Relaxed surfaces of TiTa2B2 (P4/mbm)

Miller indices refer to the conventional cell with roughly a = 6.1 Å, c = 3.3 Å. A slab's termination, or an adsorbate's site, needn't be the most stable one. Unless it was free, the lattice is the bulk crystal's, which may come from another functional.

A (100) slab with Ta2Ti4 beyond the crystal's formula (B12Ta14Ti10), relaxed in r2SCAN:
36
Lattice="3.2533 0 0 0 12.2246 0 0 0 27.1246" pbc="T T F"
Ti 0 0.057 7.582
Ta 1.627 1.889 8.652
Ti 1.627 7.861 8.75
Ta 1.627 5.133 9.471
Ta 1.627 11.189 9.467
B 0 0.639 9.859
B 0 6.789 9.957
Ti 0 3.063 10.432
Ti 0 9.141 10.45
B 0 5.45 11.189
B 0 11.559 11.183
Ta 1.627 1.099 11.604
Ta 1.627 7.213 11.641
Ta 1.627 4.135 12.443
Ta 1.627 10.248 12.479
B 0 2.399 12.889
B 0 8.522 12.918
Ti 0 0 13.562
Ti 0 6.112 13.562
B 0 3.703 14.206
B 0 9.826 14.235
Ta 1.627 1.977 14.645
Ta 1.627 8.089 14.682
Ta 1.627 5.012 15.483
Ta 1.627 11.125 15.521
B 0 0.665 15.942
B 0 6.775 15.936
Ti 0 3.084 16.674
Ti 0 9.162 16.693
B 0 5.436 17.168
B 0 11.585 17.265
Ta 1.627 1.035 17.658
Ta 1.627 7.092 17.653
Ti 1.627 4.363 18.375
Ta 1.627 10.336 18.472
Ti 0 12.168 19.542

A (100) slab with Ta4Ti2 beyond the crystal's formula (B6Ta10Ti5), relaxed in r2SCAN:
21
Lattice="3.2533 0 0 0 6.1123 0 0 0 29.3075" pbc="T T F"
Ti 0 2.845 8.423
Ta 0 5.468 8.48
Ta 1.627 1.185 9.741
Ta 1.627 4.096 10.468
B 0 2.391 10.985
Ti 0 0.005 11.567
B 0 3.73 12.238
Ta 1.627 1.964 12.731
Ta 1.627 5.027 13.549
B 0 0.658 14.002
Ti 0 3.056 14.654
B 0 5.454 15.306
Ta 1.627 1.086 15.759
Ta 1.627 4.148 16.576
B 0 2.382 17.07
Ti 0 6.107 17.74
B 0 3.721 18.323
Ta 1.627 2.016 18.839
Ta 1.627 4.927 19.566
Ta 0 0.644 20.827
Ti 0 3.268 20.884

A (100) slab with Ta6Ti4 beyond the crystal's formula (B12Ta18Ti10), relaxed in r2SCAN:
40
Lattice="3.2533 0 0 0 12.2246 0 0 0 29.3075" pbc="T T F"
Ti 3.172 0.27 8.528
Ta 3.172 9.856 8.516
Ti 3.172 5.981 8.636
Ta 1.545 7.915 9.655
Ta 1.545 2.026 9.754
Ta 1.545 11.225 10.471
Ta 1.545 5.026 10.57
B 3.172 0.712 10.946
B 3.172 6.72 10.952
Ti 3.172 9.161 11.532
Ti 3.172 3.041 11.616
B 3.172 11.572 12.239
B 3.172 5.44 12.286
Ta 1.545 1.098 12.712
Ta 1.545 7.2 12.694
Ta 1.545 10.259 13.527
Ta 1.545 4.136 13.595
B 3.172 2.391 14.033
B 3.172 8.52 13.962
Ti 3.172 0 14.654
Ti 3.172 6.112 14.654
B 3.172 3.705 15.346
B 3.172 9.833 15.275
Ta 1.545 8.088 15.713
Ta 1.545 1.966 15.78
Ta 1.545 5.025 16.613
Ta 1.545 11.126 16.595
B 3.172 6.784 17.022
B 3.172 0.653 17.068
Ti 3.172 9.184 17.691
Ti 3.172 3.064 17.776
B 3.172 5.505 18.355
B 3.172 11.512 18.361
Ta 1.545 7.198 18.738
Ta 1.545 0.999 18.836
Ta 1.545 10.199 19.553
Ta 1.545 4.31 19.653
Ti 3.172 6.243 20.672
Ta 3.172 2.368 20.791
Ti 3.172 11.955 20.78

A (100) slab with Ta4Ti5 beyond the crystal's formula (B10Ta14Ti10), relaxed in r2SCAN:
34
Lattice="3.2533 0 0 0 12.2246 0 0 0 27.1246" pbc="T T F"
Ti 0 0.064 7.578
Ta 1.627 1.887 8.656
Ti 0 6.942 9.241
Ta 1.627 4.89 9.46
Ta 1.627 11.231 9.469
B 0 0.655 9.876
Ti 0 3.037 10.484
Ti 0 9.204 10.456
B 0 5.416 11.157
B 0 11.57 11.188
Ta 1.627 1.105 11.628
Ta 1.627 7.177 11.582
Ta 1.627 4.132 12.488
Ta 1.627 10.247 12.453
B 0 2.403 12.928
B 0 8.505 12.88
Ti 0 0 13.562
Ti 0 6.112 13.562
B 0 3.719 14.244
B 0 9.822 14.197
Ta 1.627 8.093 14.636
Ta 1.627 1.978 14.672
Ta 1.627 5.048 15.542
Ta 1.627 11.12 15.497
B 0 0.655 15.936
B 0 6.809 15.968
Ti 0 9.188 16.641
Ti 0 3.021 16.668
B 0 11.569 17.249
Ta 1.627 0.993 17.655
Ta 1.627 7.335 17.665
Ti 0 5.282 17.884
Ta 1.627 10.338 18.468
Ti 0 12.16 19.547

A (100) slab with Ta2Ti2 beyond the crystal's formula (B8Ta10Ti6), relaxed in r2SCAN:
24
Lattice="3.2533 0 0 0 6.1123 0 0 0 30.1807" pbc="T T F"
Ti 0 2.983 7.583
Ta 1.627 1.131 8.653
Ta 1.627 4.075 9.461
B 0 2.404 9.865
Ti 0 0.025 10.463
B 0 3.723 11.186
Ta 1.627 1.97 11.609
Ta 1.627 5.043 12.47
B 0 0.664 12.904
Ti 0 3.068 13.58
B 0 5.468 14.219
Ta 1.627 1.106 14.654
Ta 1.627 4.162 15.527
B 0 2.412 15.962
Ti 0 0.012 16.601
B 0 3.72 17.277
Ta 1.627 1.987 17.711
Ta 1.627 5.026 18.572
B 0 0.667 18.995
Ti 0 3.081 19.717
B 0 5.46 20.316
Ta 1.627 1.019 20.72
Ta 1.627 4.187 21.528
Ti 0 6.039 22.598

A (100) slab with Ta4Ti2 beyond the crystal's formula (B12Ta16Ti8), relaxed in r2SCAN:
36
Lattice="3.2533 0 0 0 12.2246 0 0 0 27.1246" pbc="T T F"
Ti 0 0.039 7.571
Ta 1.627 1.879 8.634
Ta 1.627 7.936 8.756
Ta 1.627 5.187 9.443
Ta 1.627 11.169 9.451
B 0 0.632 9.844
B 0 6.814 9.98
Ti 0 3.072 10.403
Ti 0 9.153 10.492
B 0 5.462 11.172
B 0 11.561 11.183
Ta 1.627 1.098 11.584
Ta 1.627 7.219 11.667
Ta 1.627 4.142 12.422
Ta 1.627 10.25 12.496
B 0 2.4 12.867
B 0 8.524 12.949
Ti 0 0 13.562
Ti 0 6.112 13.562
B 0 3.701 14.176
B 0 9.824 14.257
Ta 1.627 1.975 14.629
Ta 1.627 8.082 14.703
Ta 1.627 5.006 15.457
Ta 1.627 11.127 15.541
B 0 0.664 15.942
B 0 6.762 15.953
Ti 0 3.071 16.633
Ti 0 9.152 16.722
B 0 5.411 17.144
B 0 11.593 17.28
Ta 1.627 1.055 17.674
Ta 1.627 7.037 17.681
Ta 1.627 4.288 18.369
Ta 1.627 10.345 18.49
Ti 0 12.186 19.553
